Relaxed point defects in Sr3BN3 (P4/mmm)

Each is one defect in a periodic cell, named by the atoms that it adds and removes. Nearby atoms may have rearranged, and its site needn't be the most stable one. Unless it was free, the lattice is the bulk crystal's, which may come from another functional.

One N vacancy (B8N23Sr24, charge -3), loosely relaxed in r2SCAN:
55
Lattice="-7.6496 -7.6496 0 7.6496 -7.6496 0 0 -7.6496 8.3943" pbc="T T T"
N -1.945 -9.572 0.033
N 1.949 -9.581 0.012
Sr 3.827 -7.663 0.019
N -1.927 -5.712 0.016
N 1.941 -5.694 0.015
Sr -0.005 -3.805 0.013
Sr -1.91 -13.409 2.439
Sr 1.947 -13.34 2.373
Sr -5.758 -9.543 2.439
Sr -1.891 -9.535 2.403
Sr 1.926 -9.536 2.4
Sr -1.891 -5.707 2.393
Sr 1.906 -5.739 2.405
Sr 5.838 -9.447 2.553
N -3.816 -11.456 2.846
N 0.012 -11.439 2.819
N 3.858 -11.433 2.843
N -3.79 -7.626 2.816
N 3.74 -7.627 2.829
N -0.01 -7.637 2.852
N 0.025 -3.912 2.853
B 0.004 -19.067 4.209
B -3.761 -15.3 4.191
B -3.818 -11.461 4.196
B -0.001 -11.476 4.171
B 3.834 -11.462 4.192
B -0.014 -7.657 4.196
B -3.816 -7.648 4.168
B -0.245 -15.569 4.495
N -3.946 -15.305 5.548
N 3.847 -15.315 5.518
N -3.82 -11.473 5.543
N -0.014 -11.461 5.521
N 3.811 -11.491 5.54
N -0.018 -7.679 5.545
N -0.007 -19.221 5.565
N 0.048 -15.256 5.846
Sr -1.888 -17.197 5.912
Sr 1.824 -17.174 5.923
Sr -1.866 -13.497 5.928
Sr 1.85 -13.467 5.954
Sr -5.722 -13.372 5.96
Sr 5.726 -13.386 5.96
Sr -1.934 -9.587 5.984
Sr 1.92 -9.579 5.969
Sr 0.005 -15.304 8.35
Sr 0.019 -7.625 8.284
Sr -0.007 -19.105 8.361
Sr -3.811 -15.303 8.355
N -5.711 -13.367 8.365
N 5.745 -13.391 8.364
Sr 3.829 -11.465 8.373
Sr -3.796 -11.436 8.382
N 1.899 -9.559 8.377
N -1.866 -9.523 8.374

One N vacancy (B8N23Sr24, charge +1), relaxed in r2SCAN:
55
Lattice="-7.6496 -7.6496 0 7.6496 -7.6496 0 0 -7.6496 8.3943" pbc="T T T"
N -1.915 -9.565 -0.001
N -5.738 -9.517 0.003
Sr -3.731 -7.751 0.001
N -1.959 -5.735 0
Sr -0.097 -0.102 0
Sr -1.913 -13.384 2.411
Sr 1.912 -13.385 2.441
Sr -5.739 -9.564 2.416
Sr -1.914 -9.56 2.424
Sr 1.911 -9.562 2.412
Sr 5.737 -9.56 2.421
Sr -1.914 -5.733 2.411
Sr 1.91 -5.735 2.406
N 0.017 -15.283 2.841
N -3.818 -11.466 2.848
N 0.017 -11.488 2.838
N 3.805 -11.489 2.841
N -0.007 -7.654 2.848
N -3.843 -7.633 2.839
N 3.829 -7.654 2.851
N -0.009 -3.816 2.851
B 0.005 -15.295 4.194
B 3.819 -15.295 4.191
B -3.831 -11.48 4.198
B 0.006 -11.481 4.191
B 3.817 -11.481 4.194
B 0.006 -7.645 4.198
B 3.817 -7.645 4.201
B 0.004 -3.831 4.201
N -0.009 -15.309 5.543
N 3.832 -15.31 5.541
N -0.006 -11.473 5.541
N 3.829 -11.472 5.544
N 0.016 -19.143 5.553
N -3.844 -15.287 5.554
N -3.843 -11.492 5.55
N 0.018 -7.637 5.551
Sr -1.913 -17.216 5.969
Sr 1.914 -17.212 5.975
Sr -5.738 -13.388 5.951
Sr -1.914 -13.39 5.979
Sr 1.912 -13.392 5.986
Sr 5.737 -13.391 5.981
Sr -1.913 -9.566 5.971
Sr 1.911 -9.566 5.979
N -1.869 -21.039 8.392
Sr -0.097 -19.027 8.39
N 1.914 -17.26 8.391
Sr 0.008 -15.29 8.393
Sr 3.814 -15.29 8.393
N 1.914 -13.385 8.392
Sr 0.01 -11.485 8.392
Sr 3.816 -11.484 8.392
Sr -3.732 -11.379 8.39
N -1.913 -9.562 8.393

One N vacancy (B8N23Sr24, charge -1), loosely relaxed in r2SCAN:
55
Lattice="-7.6496 -7.6496 0 7.6496 -7.6496 0 0 -7.6496 8.3943" pbc="T T T"
Sr -3.799 -11.5 0.005
Sr 0.003 -11.478 0.001
N -1.92 -9.566 0.021
Sr 3.837 -7.653 0.014
N -1.913 -5.724 0.016
Sr -0.008 -3.82 0.002
Sr 1.972 -13.365 2.378
Sr -5.683 -9.569 2.382
Sr -1.888 -9.564 2.404
Sr 1.931 -9.552 2.389
Sr -1.889 -5.717 2.397
Sr 1.927 -5.746 2.401
Sr -1.864 -13.465 2.472
Sr 5.783 -9.472 2.462
N -3.787 -11.496 2.842
N 3.867 -11.445 2.838
N -3.784 -7.644 2.822
N -0.003 -7.64 2.839
N 3.749 -7.647 2.845
N 0.032 -3.805 2.848
N 0.032 -11.482 2.853
B -3.82 -15.301 4.203
B -7.643 -11.469 4.198
B -3.81 -11.476 4.19
B 0.006 -11.476 4.203
B 3.84 -11.472 4.188
B -0.003 -7.652 4.186
B -3.811 -7.649 4.173
B -0.424 -15.307 4.433
N -0.02 -19.135 5.547
N 3.838 -15.305 5.523
N -3.831 -11.464 5.539
N 3.814 -11.496 5.536
N -0.011 -7.66 5.535
N -3.93 -15.304 5.559
N -0.02 -11.48 5.553
N 0.06 -15.306 5.689
Sr -1.951 -17.201 5.976
Sr 1.89 -17.191 5.971
Sr -5.733 -13.376 5.965
Sr -1.953 -13.414 5.982
Sr 1.883 -13.42 5.965
Sr 5.725 -13.395 5.985
Sr -1.926 -9.568 5.985
Sr 1.915 -9.58 5.961
Sr 0.021 -7.645 8.269
Sr 3.846 -19.096 8.393
N 1.918 -17.213 8.39
N 5.758 -17.179 8.386
Sr -3.807 -15.295 8.374
Sr 0.017 -15.303 8.388
N -5.718 -13.373 8.368
N 1.922 -13.367 8.392
N 5.752 -13.405 8.389
N 1.937 -9.569 8.37

One Sr vacancy (B8N24Sr23, charge -2), relaxed in r2SCAN:
55
Lattice="-7.6496 -7.6496 0 7.6496 -7.6496 0 0 -7.6496 8.3943" pbc="T T T"
Sr 0.096 -15.206 0.104
N -1.881 -13.387 0.066
Sr 0.095 -11.567 0.091
Sr 3.723 -11.572 0.103
N 1.916 -9.594 0.065
N -5.735 -9.53 0.065
Sr -3.918 -7.56 0.093
N -1.95 -5.735 0.066
Sr -1.915 -9.558 2.337
Sr 5.739 -9.563 2.341
Sr 1.91 -5.736 2.281
Sr -1.83 -13.387 2.465
Sr 1.911 -9.642 2.467
Sr -5.74 -9.477 2.467
Sr -1.994 -5.738 2.466
N -3.85 -11.5 2.783
N 0.024 -7.624 2.781
N 3.799 -7.624 2.784
N 0.025 -3.851 2.786
N -0.136 -15.437 2.918
N -0.136 -11.338 2.925
N 3.96 -11.339 2.918
N -3.687 -7.79 2.924
B -3.82 -11.468 4.131
B -0.007 -7.654 4.129
B 3.83 -7.654 4.131
B -0.006 -3.819 4.133
B -0.051 -15.349 4.252
B -0.05 -11.424 4.258
B 3.874 -11.423 4.252
B -3.773 -7.701 4.257
N -0.027 -19.095 5.482
N -3.797 -15.325 5.481
N -3.798 -11.444 5.48
N -0.029 -7.676 5.478
N 0.007 -15.288 5.604
N 3.816 -15.288 5.61
N 0.009 -11.482 5.611
N 3.815 -11.481 5.605
Sr -5.739 -13.386 5.756
Sr 1.91 -13.386 5.787
Sr -1.912 -17.214 5.957
Sr -1.912 -9.562 5.957
Sr 1.911 -17.24 6.052
Sr -1.938 -13.384 6.054
Sr 5.765 -13.384 6.056
Sr 1.909 -9.532 6.052
N -5.738 -13.387 8.028
N -1.919 -17.207 8.329
N 1.915 -13.386 8.275
N -1.914 -9.555 8.329
Sr -0.004 -15.298 8.379
Sr 3.826 -15.298 8.377
Sr -0.003 -11.472 8.379
Sr 3.828 -11.473 8.378

One B vacancy (B7N24Sr24, charge -3), relaxed in r2SCAN:
55
Lattice="-7.6496 -7.6496 0 7.6496 -7.6496 0 0 -7.6496 8.3943" pbc="T T T"
Sr -3.823 -11.472 0.003
Sr 0.003 -11.475 0
Sr -3.822 -7.649 0.002
Sr 0 -3.826 0.001
N -1.942 -9.594 0.081
N 1.944 -9.589 0.082
Sr -0.003 -7.65 0.121
N -1.943 -5.706 0.083
N 1.948 -5.708 0.083
N 0 -15.302 2.325
Sr -1.781 -13.513 2.379
Sr 1.786 -13.514 2.373
Sr -1.943 -9.593 2.433
Sr 1.943 -9.596 2.433
Sr -5.863 -9.436 2.376
Sr 5.865 -9.44 2.374
Sr -1.944 -5.704 2.432
Sr 1.943 -5.701 2.436
N -3.82 -11.476 2.848
N 0.002 -11.467 2.847
N 3.821 -11.475 2.849
N 3.819 -7.651 2.849
N 0.001 -7.651 2.853
N -3.818 -7.649 2.851
N 0 -3.83 2.852
B 0 -19.125 4.2
B -3.824 -11.475 4.197
B 0.002 -11.474 4.195
B 3.826 -11.475 4.198
B 0.001 -7.65 4.198
B 3.826 -7.651 4.197
B -3.824 -7.649 4.198
N 0 -19.132 5.548
N -3.83 -15.3 5.545
N 3.832 -15.299 5.546
N -3.828 -11.474 5.546
N 0.002 -11.47 5.543
N 3.83 -11.475 5.547
N 0.002 -7.649 5.542
Sr -1.783 -17.086 6.021
Sr 1.785 -17.086 6.016
Sr -1.784 -13.513 6.02
Sr 1.787 -13.512 6.02
Sr -5.706 -13.354 5.963
Sr 5.709 -13.356 5.961
Sr -1.944 -9.597 5.96
Sr 1.945 -9.597 5.961
N 0.002 -15.297 6.068
N -5.707 -13.359 8.313
N 5.706 -13.359 8.315
N -1.943 -9.592 8.312
N 1.945 -9.594 8.312
Sr 0.002 -7.649 8.275
Sr 3.827 -15.302 8.393
Sr -3.825 -11.477 8.392

One interstitial Sr atom (B8N24Sr25, charge +2), loosely relaxed in r2SCAN:
57
Lattice="-7.6496 -7.6496 0 7.6496 -7.6496 0 0 -7.6496 8.3943" pbc="T T T"
N 1.911 -9.578 0.037
N 1.911 -5.729 0.042
N 1.907 -13.324 0.13
N -5.735 -9.629 0.13
Sr -5.737 -7.655 1.366
Sr -1.883 -13.408 2.342
Sr -1.943 -9.544 2.34
Sr 5.766 -9.546 2.345
Sr -1.944 -5.757 2.341
Sr 1.911 -9.449 2.419
Sr 1.911 -5.853 2.423
Sr 1.908 -12.842 2.642
Sr -5.739 -10.101 2.64
N -0.047 -7.653 2.817
N 3.87 -7.652 2.817
N -0.012 -15.299 2.902
N -3.75 -11.61 2.874
N -0.079 -11.341 2.874
N 3.9 -11.342 2.874
N -3.815 -7.652 2.904
N -0.077 -3.959 2.874
B -3.79 -15.301 4.164
B -3.787 -11.575 4.223
B -0.04 -11.376 4.223
B 3.861 -11.376 4.223
B -0.037 -7.652 4.164
B -0.04 -3.924 4.223
B 0.031 -15.298 4.251
B 3.79 -15.3 4.253
N -3.804 -15.3 5.514
N -0.024 -7.649 5.514
N 0.03 -19.157 5.564
N 0.038 -15.298 5.597
N 3.782 -15.299 5.599
N -3.857 -11.507 5.565
N 0.032 -11.442 5.564
N 3.79 -11.442 5.565
Sr -1.841 -17.256 5.892
Sr -1.84 -13.348 5.892
Sr 5.662 -13.347 5.889
Sr -1.984 -9.606 5.893
Sr 1.912 -17.211 6.044
Sr 1.911 -13.388 6.049
Sr -5.74 -13.397 6.052
Sr 1.911 -9.556 6.052
Sr -3.449 -15.303 8.07
Sr 7.276 -15.297 8.07
N -1.887 -17.208 8.307
N -1.887 -13.392 8.311
N 5.707 -13.391 8.308
N -1.94 -9.556 8.311
Sr -0.025 -19.103 8.37
Sr 0.038 -15.301 8.377
Sr 3.781 -15.3 8.377
Sr -3.804 -11.457 8.368
Sr -0.021 -11.496 8.372
Sr 3.844 -11.495 8.374

One interstitial B atom (B9N24Sr24, charge +3), loosely relaxed in r2SCAN:
57
Lattice="-7.6496 -7.6496 0 7.6496 -7.6496 0 0 -7.6496 8.3943" pbc="T T T"
Sr -3.783 -11.47 0.023
Sr -0.107 -11.406 0.019
N 1.916 -9.673 0.019
N -1.83 -9.609 0.02
N 5.653 -9.609 0.02
N -5.739 -9.186 0.017
B -5.739 -7.847 0.017
Sr -3.265 -7.623 0.017
Sr 0.116 -7.637 0.02
Sr 3.703 -7.632 0.02
Sr 7.088 -7.616 0.02
N -5.738 -6.505 0.018
N -1.822 -5.656 0.022
N 5.635 -5.658 0.02
N 1.912 -5.642 0.018
Sr -3.723 -3.76 0.018
Sr -0.039 -3.823 0.023
Sr 1.909 -13.472 2.44
Sr 1.908 -9.6 2.428
Sr 1.909 -5.695 2.449
Sr -1.977 -13.338 2.477
Sr -1.862 -9.582 2.47
Sr 5.688 -9.578 2.47
Sr -5.74 -9.498 2.521
Sr -1.848 -5.688 2.473
N 0.028 -11.538 2.845
N 3.795 -11.538 2.848
N -0.038 -15.288 2.862
N -3.854 -11.403 2.884
N -3.788 -7.639 2.861
N 0.02 -7.649 2.867
N 3.802 -7.648 2.867
N 0.026 -3.754 2.885
B 0.029 -19.122 4.235
B -3.814 -15.291 4.218
B -0.014 -15.288 4.216
B 3.837 -15.289 4.215
B -3.857 -11.472 4.234
B 0.032 -11.472 4.195
B 3.791 -11.472 4.199
B -0.014 -7.641 4.218
N 0.028 -11.402 5.546
N 3.794 -11.402 5.55
N 0.024 -19.187 5.586
N -3.79 -15.287 5.572
N 0.02 -15.291 5.567
N 3.803 -15.291 5.566
N -3.852 -11.536 5.585
N -0.038 -7.636 5.572
Sr 1.909 -9.499 5.912
Sr 1.911 -17.251 6.004
Sr -1.859 -17.228 5.961
Sr -5.738 -13.462 5.997
Sr -1.849 -13.341 5.96
Sr 1.91 -13.345 5.986
Sr 5.671 -13.341 5.958
Sr -1.965 -9.578 5.962

B in place of one N atom (B9N23Sr24, charge -2), loosely relaxed in r2SCAN:
56
Lattice="-7.6496 -7.6496 0 7.6496 -7.6496 0 0 -7.6496 8.3943" pbc="T T T"
N -1.934 -9.589 0.013
N 1.933 -9.586 0.013
Sr -0.004 -7.655 0.049
N -1.93 -5.709 0.012
N 1.934 -5.707 0.013
Sr -1.924 -13.379 2.383
Sr 1.924 -13.379 2.389
Sr -5.72 -9.569 2.397
Sr -1.915 -9.561 2.387
Sr 1.915 -9.56 2.389
Sr 5.721 -9.567 2.393
Sr -1.917 -5.742 2.392
Sr 1.917 -5.743 2.396
N 0.001 -11.4 2.811
N -3.748 -7.652 2.813
N 3.747 -7.651 2.812
N 0.001 -7.649 2.847
N 0.001 -3.905 2.816
N -3.824 -11.475 2.857
N 3.823 -11.474 2.856
B 0.002 -15.3 3.079
B -3.825 -11.475 4.205
B 3.824 -11.474 4.204
B 0 -11.45 4.159
B -3.797 -7.65 4.161
B 0.001 -7.649 4.194
B 3.797 -7.65 4.16
B 0.001 -3.852 4.163
B 0.002 -15.301 4.618
N 0.001 -19.139 5.514
N -3.842 -15.299 5.511
N 3.842 -15.299 5.512
N 0 -11.457 5.511
N 0.001 -7.65 5.542
N -3.826 -11.474 5.553
N 3.826 -11.474 5.551
Sr 1.856 -13.453 5.95
Sr -1.851 -17.148 5.956
Sr 1.852 -17.147 5.957
N 0.002 -15.299 6.011
Sr -1.855 -13.453 5.955
Sr -5.735 -13.39 5.953
Sr 5.736 -13.391 5.954
Sr -1.917 -9.558 5.955
Sr 1.916 -9.559 5.952
N -5.733 -13.379 8.327
N 5.731 -13.377 8.324
Sr -3.825 -11.475 8.339
Sr 3.83 -11.471 8.335
N -1.913 -9.572 8.331
N 1.915 -9.575 8.33
Sr 0.001 -19.118 8.368
Sr -3.819 -15.299 8.367
Sr 3.826 -15.305 8.369
Sr -0.004 -11.476 8.365
Sr 0 -7.649 8.384
